Relaxed point defects in Hf4ZrC5 (I4/m)

Each is one defect in a periodic cell, named by the atoms that it adds and removes. Nearby atoms may have rearranged, and its site needn't be the most stable one. Unless it was free, the lattice is the bulk crystal's, which may come from another functional.

Bi in place of one Hf atom (BiC40Hf31Zr8), relaxed in PBEsol:
80
Lattice="-7.3039 7.3039 0 7.3039 0 9.2375 14.6078 14.6078 18.475" pbc="T T T"
C -1.447 4.385 2.308
Hf -5.107 8.022 2.327
Hf 1.46 2.919 4.642
C 0.734 5.106 4.625
C -2.203 6.569 4.619
Zr -0.003 7.304 4.618
Hf -2.92 8.761 4.619
C -3.647 10.957 4.624
C 4.381 1.447 6.922
Zr 3.652 3.65 6.926
Hf 0.734 5.113 6.927
C 2.919 5.849 6.921
C 0.002 7.308 6.93
Hf 2.197 8.022 6.911
Hf -0.748 9.493 6.91
C -1.447 11.689 6.929
C 6.476 2.177 9.238
Hf 5.827 4.391 9.238
Hf 2.928 5.825 9.238
C 5.103 6.568 9.238
C 2.238 7.947 9.238
Hf 4.403 8.755 9.238
Bi 1.464 10.222 9.238
C 0.707 12.492 9.238
C 4.385 8.755 11.545
Hf 6.57 9.498 11.548
C 2.915 13.156 11.544
Hf 2.19 15.34 11.549
C 8.75 2.917 11.649
Hf 8.032 5.126 11.565
Hf 5.112 6.57 11.55
C 7.302 7.309 11.553
Zr 3.664 10.959 11.559
C 5.86 11.694 11.553
C 9.507 8.034 13.85
C 6.563 9.505 13.849
Hf 8.764 10.223 13.834
C 8.038 12.41 13.85
Hf 10.225 5.843 13.857
Hf 5.843 11.691 13.853
C 5.101 13.872 13.856
Zr 7.301 14.608 13.857
Hf 4.384 16.065 13.856
C 8.75 10.221 16.064
Hf 8.032 12.43 16.148
Hf 12.416 6.57 16.162
C 11.689 8.755 16.168
Zr 10.968 10.959 16.153
C 10.218 13.156 16.168
C 7.302 14.613 16.16
Hf 9.494 15.34 16.164
Hf 6.57 16.802 16.164
C 5.86 18.997 16.159
Zr 14.6 7.321 18.475
C 13.878 9.506 18.475
C 11.053 10.986 18.475
Hf 13.168 11.698 18.475
Hf 10.232 13.166 18.475
C 12.407 13.874 18.475
Zr 14.603 14.599 18.475
C 9.505 15.345 18.475
Hf 11.67 16.059 18.475
Hf 8.764 17.527 18.475
C 10.952 18.258 18.475
C 8.041 19.708 18.475
C 16.057 10.221 20.778
Hf 15.342 12.417 20.785
Hf 12.416 13.876 20.787
C 14.61 14.612 20.782
C 11.685 16.055 20.791
Hf 13.86 16.796 20.803
Zr 10.956 18.257 20.786
C 10.223 20.457 20.791
Hf 17.529 13.147 23.093
C 16.811 15.337 23.1
C 13.867 16.809 23.101
C 10.961 18.261 23.089
Hf 13.147 18.995 23.097
Hf 19.72 13.876 25.4
C 16.057 17.525 25.409

Bi in place of one Zr atom (BiC40Hf32Zr7), relaxed in PBEsol:
80
Lattice="-7.3039 7.3039 0 7.3039 0 9.2375 14.6078 14.6078 18.475" pbc="T T T"
C -1.448 4.393 2.316
Hf -5.094 8.042 2.325
Hf 1.465 2.92 4.62
C 0.739 5.099 4.616
C -2.203 6.57 4.616
Hf -2.915 8.768 4.619
C 0.003 7.306 6.849
C 4.393 1.448 6.932
Zr 3.655 3.654 6.927
Hf 0.739 5.099 6.915
C 2.917 5.859 6.932
Hf 2.21 8.042 6.915
Hf -0.733 9.512 6.915
C -1.448 11.697 6.923
C 6.546 2.283 9.239
C 3.655 3.654 9.239
Hf 5.84 4.402 9.239
Hf 2.936 5.84 9.239
C 5.108 6.571 9.239
Bi 0.004 7.306 9.239
C 2.284 8.066 9.239
Hf 4.403 8.772 9.239
Hf 1.469 10.239 9.239
C 0.738 12.41 9.239
C 8.754 2.916 11.545
Hf 8.038 5.113 11.549
Hf 5.114 6.575 11.549
C 7.307 7.306 11.545
Hf 6.576 9.498 11.549
C 5.86 11.695 11.545
Hf 2.196 15.34 11.549
C 4.395 8.756 11.554
Zr 3.655 10.957 11.551
C 2.915 13.159 11.554
Zr 7.307 7.306 13.841
Hf 10.225 5.843 13.856
C 9.514 8.042 13.854
C 6.571 9.512 13.853
Hf 8.769 10.224 13.857
C 3.655 10.958 13.857
Hf 5.845 11.691 13.858
C 8.043 12.403 13.861
C 5.101 13.874 13.861
Zr 7.307 14.61 13.873
Hf 4.389 16.072 13.858
Hf 12.418 6.575 16.165
C 11.699 8.756 16.161
C 8.754 10.22 16.17
Zr 10.959 10.957 16.164
Hf 8.038 12.417 16.165
C 10.219 13.159 16.161
C 7.307 14.61 16.17
Hf 9.499 15.34 16.165
Hf 6.576 16.802 16.165
C 5.86 18.999 16.17
C 13.877 9.505 18.476
C 10.959 10.958 18.476
Hf 13.145 11.676 18.476
Hf 10.211 13.143 18.476
C 12.331 13.849 18.476
Zr 7.307 14.61 18.476
C 9.507 15.344 18.476
Hf 11.678 16.076 18.476
Hf 8.774 17.513 18.476
C 8.068 19.633 18.476
C 16.062 10.218 20.792
Hf 15.347 12.403 20.8
Hf 12.404 13.873 20.8
C 11.697 16.056 20.783
Hf 13.875 16.816 20.8
Zr 10.959 18.262 20.788
C 10.221 20.467 20.783
C 14.611 14.61 20.866
Hf 17.529 13.147 23.096
C 16.818 15.346 23.099
C 13.875 16.816 23.099
C 10.959 18.261 23.095
Hf 13.148 18.995 23.094
Hf 19.708 13.873 25.39
C 16.062 17.522 25.398

Bi in place of one C atom (BiC39Hf32Zr8), relaxed in PBEsol:
80
Lattice="-7.3039 7.3039 0 7.3039 0 9.2375 14.6078 14.6078 18.475" pbc="T T T"
Zr -7.292 7.292 0
C -1.469 4.38 2.334
Hf -5.098 8.016 2.341
Hf 1.466 2.895 4.639
C 3.651 3.649 4.618
C -2.201 6.573 4.62
Zr -0.007 7.33 4.641
Hf -2.919 8.764 4.618
C 0.735 5.101 4.694
C 4.388 1.45 6.921
Zr 3.631 3.638 6.898
Hf 0.732 5.112 6.948
C 2.914 5.851 6.927
C 0.003 7.301 6.928
Hf 2.206 8.016 6.897
Hf -0.733 9.5 6.926
C -1.469 11.684 6.903
C 6.561 2.176 9.238
Hf 5.586 4.303 9.238
Hf 2.907 5.831 9.238
C 5.072 6.574 9.238
C 2.228 7.972 9.238
Hf 4.386 8.763 9.238
Hf 1.55 9.963 9.238
Bi 0.733 12.402 9.238
Zr 3.647 10.957 11.548
C 5.857 11.695 11.547
C 8.761 2.897 11.571
Hf 5.115 6.571 11.551
C 7.296 7.322 11.572
C 4.387 8.753 11.554
Hf 6.558 9.516 11.577
C 2.936 13.167 11.571
Hf 2.193 15.337 11.551
Hf 8.035 5.115 11.825
Hf 8.77 10.199 13.836
Hf 5.818 11.682 13.834
C 8.039 12.405 13.781
Hf 10.249 5.851 13.878
C 9.511 8.038 13.857
C 6.565 9.508 13.855
C 10.955 10.953 13.857
C 5.103 13.877 13.855
Hf 4.385 16.068 13.857
Hf 8.035 12.419 15.888
C 8.761 10.201 16.142
C 10.24 13.167 16.141
C 7.296 14.626 16.141
Hf 6.558 16.82 16.135
Hf 12.419 6.571 16.162
C 11.691 8.753 16.159
Zr 10.951 10.957 16.164
Hf 9.496 15.337 16.162
C 5.857 18.999 16.165
Zr 14.526 7.548 18.475
C 13.851 9.568 18.475
C 10.985 10.947 18.475
Hf 13.158 11.701 18.475
Hf 10.474 13.24 18.475
C 12.471 13.897 18.475
C 9.517 15.369 18.475
Hf 11.691 16.07 18.475
Hf 8.752 17.538 18.475
C 10.89 18.238 18.475
C 8.039 19.708 18.475
C 16.053 10.223 20.785
Hf 15.34 12.416 20.764
Hf 12.437 13.889 20.815
C 14.611 14.605 20.785
C 11.692 16.058 20.791
Hf 13.875 16.804 20.787
Zr 10.935 18.246 20.815
C 10.218 20.458 20.786
Hf 17.553 13.155 23.072
Zr 14.601 14.634 23.072
C 16.815 15.342 23.093
C 13.868 16.812 23.095
Hf 13.122 18.986 23.116
Hf 19.74 13.889 25.373
C 16.053 17.527 25.402
